Relaxed surfaces of AlIn4As5 (R3m)

Miller indices refer to the conventional cell with roughly a = 4.2 Å, c = 51.9 Å. A slab's termination, or an adsorbate's site, needn't be the most stable one. Unless it was free, the lattice is the bulk crystal's, which may come from another functional.

A (11-20) slab (5 Al, 25 As and 20 In atoms), relaxed in r2SCAN+rVV10:
50
Lattice="7.3428 0 0 2.4476 17.3374 0 0 0 22.8187" pbc="T T F"
As 4.985 6.054 6.819
As 2.525 9.601 6.825
As 7.429 2.443 6.883
As 7.417 13.175 6.85
As 4.879 16.704 7.216
In 2.706 7.094 7.537
In 7.597 10.663 7.548
In 5.175 3.555 7.56
In 5.149 14.155 7.652
Al 0.237 0.229 7.837
In 5.998 6.833 9.148
In 1.129 3.295 9.176
As 1.124 5.932 9.248
As 6.014 9.476 9.244
In 3.527 10.326 9.176
In 8.429 13.917 9.198
As 3.601 2.43 9.295
As 3.532 12.963 9.287
Al 5.998 17.314 9.326
As 8.422 16.57 9.393
As 7.304 2.44 11.409
In 4.837 3.378 11.409
As 4.853 6.016 11.409
In 2.343 6.828 11.409
As 2.364 9.474 11.409
In 7.225 10.372 11.409
As 7.254 13.022 11.409
In 4.772 13.919 11.409
As 4.797 16.592 11.409
Al 9.702 17.309 11.409
As 8.422 16.57 13.425
As 3.601 2.43 13.524
As 3.532 12.963 13.532
Al 5.998 17.314 13.492
In 1.129 3.295 13.643
As 1.124 5.932 13.57
As 6.014 9.476 13.574
In 3.527 10.326 13.642
In 8.429 13.917 13.621
In 5.998 6.833 13.671
Al 0.237 0.229 14.981
In 5.149 14.155 15.166
In 5.175 3.555 15.258
In 2.706 7.094 15.282
In 7.597 10.663 15.27
As 4.879 16.704 15.603
As 7.429 2.443 15.935
As 4.985 6.054 16
As 2.525 9.601 15.994
As 7.417 13.175 15.969

A (0 1 -1 20) slab (5 Al, 25 As and 20 In atoms), relaxed in r2SCAN+rVV10 with the first 10 atoms held:
50
Lattice="4.2393 0 0 0 29.9942 0 0 0 23.0897" pbc="T T F"
As 0 25.427 11.414
As 0 1.475 11.475
In 2.12 3.002 11.513
As 0 7.516 11.535
Al 2.12 21.018 11.541
In 2.12 26.957 11.456
In 2.12 9.044 11.574
As 0 13.558 11.595
In 2.12 15.088 11.638
As 0 19.614 11.675
As 0 1.312 6.914
As 0 7.387 6.946
As 0 13.397 6.979
As 0 19.391 7.054
As 0 25.235 7.369
In 2.12 2.61 7.66
In 2.12 8.686 7.701
In 2.12 14.7 7.725
In 2.12 20.688 7.793
Al 2.12 26.379 7.949
In 0 0.002 9.224
As 2.12 28.426 9.246
In 0 6.105 9.267
In 0 12.162 9.328
As 2.12 4.558 9.382
As 2.12 10.608 9.448
In 0 18.163 9.422
As 2.12 16.611 9.482
Al 0 23.934 9.455
As 2.12 22.575 9.605
As 2.12 22.451 13.54
As 2.12 28.463 13.603
In 0 0.022 13.705
As 2.12 4.509 13.671
As 2.12 10.593 13.748
As 2.12 16.79 13.678
Al 0 18.136 13.711
In 0 24.004 13.665
In 0 6.062 13.769
In 0 12.155 13.847
Al 2.12 14.895 15.194
In 2.12 20.511 15.264
In 2.12 26.504 15.321
In 2.12 2.542 15.368
In 2.12 8.604 15.419
As 0 13.824 15.904
As 0 19.184 15.944
As 0 25.198 16.044
As 0 1.221 16.075
As 0 7.281 16.126

A (11-23) slab (5 Al, 25 As and 20 In atoms), relaxed in r2SCAN+rVV10 with the first 18 atoms held:
50
Lattice="7.3428 0 0 -1.2238 17.4664 0 0 0 24.5388" pbc="T T F"
As 6.119 8.706 10.515
In 3.671 9.614 10.627
As 3.671 12.221 10.945
In 1.224 13.133 11.057
As 1.224 15.76 11.378
Al 6.119 16.457 11.463
As 0 1.418 11.76
In 4.895 2.329 11.871
As 4.895 4.934 12.19
In 2.448 5.841 12.301
As 2.448 8.448 12.619
In 0 9.357 12.731
As 0 11.963 13.049
In 4.895 12.876 13.161
As 4.895 15.503 13.482
Al 2.448 16.2 13.567
As 3.671 1.161 13.864
In 1.224 2.072 13.975
As 0.182 1.959 7.292
As 1.079 15.803 7.446
As 5.089 5.566 7.687
Al -0.815 17.104 7.997
In 5.275 2.983 8.101
As 2.688 9.119 8.202
In 2.83 6.54 8.539
As 0.33 12.743 8.544
In 0.397 10.114 8.969
In 5.339 13.467 9.341
Al 2.296 16.645 9.322
As 4.782 16.02 9.389
As 3.669 1.635 9.648
In 1.214 2.556 9.651
As 1.213 5.174 10.072
In 6.087 6.082 10.085
As 1.21 4.693 14.326
In 6.058 5.523 14.506
As 6.123 8.186 14.772
In 3.612 9.003 14.901
As 3.487 11.689 15.089
Al -0.834 16.371 15.11
In 1.032 12.841 15.319
As 1.329 15.408 15.643
In 5.259 2.1 15.688
As 0.211 1.023 16.227
In 2.818 5.554 16.175
In 0.449 9.048 16.564
As 5.101 4.481 16.759
In 5.249 11.619 16.908
As 2.713 7.983 17.188
As 0.322 11.493 17.596

A (11-23) slab (5 Al, 25 As and 20 In atoms), relaxed in r2SCAN+rVV10 with the first 18 atoms held:
50
Lattice="7.3428 0 0 -1.2238 17.4664 0 0 0 24.5388" pbc="T T F"
As 6.119 8.706 10.515
In 3.671 9.614 10.627
As 3.671 12.221 10.945
In 1.224 13.133 11.057
As 1.224 15.76 11.378
Al 6.119 16.457 11.463
As 0 1.418 11.76
In 4.895 2.329 11.871
As 4.895 4.934 12.19
In 2.448 5.841 12.301
As 2.448 8.448 12.619
In 0 9.357 12.731
As 0 11.963 13.049
In 4.895 12.876 13.161
As 4.895 15.503 13.482
Al 2.448 16.2 13.567
As 3.671 1.161 13.864
In 1.224 2.072 13.975
As 0.181 1.965 7.293
As 1.077 15.816 7.444
As 5.087 5.571 7.685
Al -0.824 17.113 7.998
In 5.272 2.989 8.099
As 2.693 9.122 8.198
In 2.828 6.542 8.539
As 0.327 12.719 8.548
In 0.399 10.099 8.971
In 5.342 13.458 9.344
Al 2.299 16.648 9.327
As 4.783 16.014 9.389
As 3.67 1.637 9.646
In 1.213 2.558 9.655
As 1.212 5.176 10.071
In 6.084 6.082 10.086
As 1.21 4.694 14.324
In 6.061 5.53 14.506
As 6.12 8.19 14.771
In 3.613 9.024 14.9
As 3.499 11.704 15.094
Al -0.83 16.368 15.109
In 1.031 12.825 15.326
As 1.329 15.398 15.635
In 5.26 2.103 15.687
As 0.211 1.021 16.224
In 2.819 5.566 16.168
In 0.447 9.066 16.559
As 5.1 4.484 16.753
In 5.196 11.622 17.004
As 2.709 7.991 17.179
As 0.319 11.497 17.596

A (11-26) slab (5 Al, 25 As and 20 In atoms), relaxed in r2SCAN+rVV10 with the first 21 atoms held:
50
Lattice="7.3428 0 0 2.4476 17.8481 0 0 0 26.0654" pbc="T T F"
In 6.119 4.206 11.035
As 4.895 14.165 11.288
Al 2.448 14.847 11.455
As 6.119 6.757 11.659
In 3.671 7.646 11.876
As 2.448 17.222 12.036
In 4.895 0.266 12.254
As 3.671 10.197 12.5
In 8.567 11.09 12.718
As 4.895 2.814 12.877
In 2.448 3.702 13.094
As 8.567 13.661 13.347
Al 6.119 14.343 13.514
As 2.448 6.254 13.718
In 7.343 7.143 13.935
As 6.119 16.719 14.095
In 3.671 17.61 14.313
As 7.343 9.694 14.559
In 4.895 10.587 14.777
As 1.224 2.311 14.936
In 6.119 3.199 15.153
As 0.289 0.305 7.708
As 5.211 4.073 8.51
In 5.456 1.487 8.561
Al 2.738 15.893 8.596
As 4.729 14.362 8.688
In 2.888 4.855 9.413
As 2.711 7.449 9.374
As 8.567 14.259 9.428
Al 6.571 15.543 9.59
As 3.765 0.043 9.928
In 1.248 0.787 10.14
As 7.646 10.864 10.185
In 7.759 8.25 10.289
As 1.253 3.337 10.775
In 5.318 11.543 11.035
Al 2.828 14.301 15.044
As 4.963 13.192 15.276
As 6.141 5.74 15.822
In 7.762 17.447 15.994
In 3.663 6.676 16.068
As 2.693 16.268 16.408
In 2.886 2.99 16.837
As 3.791 9.257 16.766
In 8.541 9.406 16.888
As 5.168 1.849 17.264
In 7.782 6.297 17.813
As 2.766 5.226 18.143
As 7.422 8.533 19.028
In 4.585 8.347 19.37
